Relaxed structures: P63/mmc Ti2AlN(10-10) on P42/mnm GeO2(100)

1 cell of Ti2AlN(10-10) on 3 of GeO2(100), with [1-210] along [001]; the film is strained by −3.0% and −3.4% in the plane and +1.8% along its normal. The learned potential PET-MAD placed the film on the substrate, for up to three pairs of terminations. DFT then relaxed up to 6 Å on each side of the interface, with the rest of the substrate held and the rest of the film rigid, and the same atoms of each slab alone.

The strained slab of P63/mmc Ti2AlN(10-10) alone (10 Al, 10 N and 20 Ti atoms), relaxed in r2SCAN+rVV10:
40
Lattice="2.8753 0 0 0 13.1987 0 0 0 26.88" pbc="T T F"
Al 1.406 0.87 6.572
Ti 2.844 3.087 7.446
Ti 2.844 11.852 7.446
N 1.406 4.298 8.126
N 1.406 10.641 8.126
Al 2.844 0.87 9.047
Ti 2.844 5.331 9.097
Ti 2.844 9.609 9.099
Ti 1.406 3.042 9.935
Ti 1.406 11.898 9.936
Al 1.406 7.47 10.081
N 2.843 4.194 10.819
N 2.844 10.745 10.82
Al 1.406 0.871 11.618
Ti 1.406 5.32 11.721
Ti 1.406 9.619 11.722
Ti 2.843 3.021 12.538
Ti 2.843 11.919 12.538
Al 2.844 7.469 12.634
N 1.405 4.172 13.44
N 1.405 10.769 13.44
Al 2.844 0.87 14.289
Ti 2.843 5.312 14.323
Ti 2.844 9.625 14.322
Ti 1.406 3.017 15.151
Al 1.407 7.468 15.23
Ti 1.407 11.92 15.152
N 2.844 4.137 16.058
N 2.844 10.801 16.058
Al 1.41 0.87 16.795
Ti 1.407 5.278 16.935
Ti 1.407 9.658 16.931
Ti 2.846 2.967 17.78
Al 2.845 7.468 17.779
Ti 2.845 11.97 17.785
N 1.408 4.043 18.731
N 1.407 10.888 18.733
Ti 2.845 5.22 19.42
Ti 2.847 9.707 19.415
Al 1.408 7.466 20.204
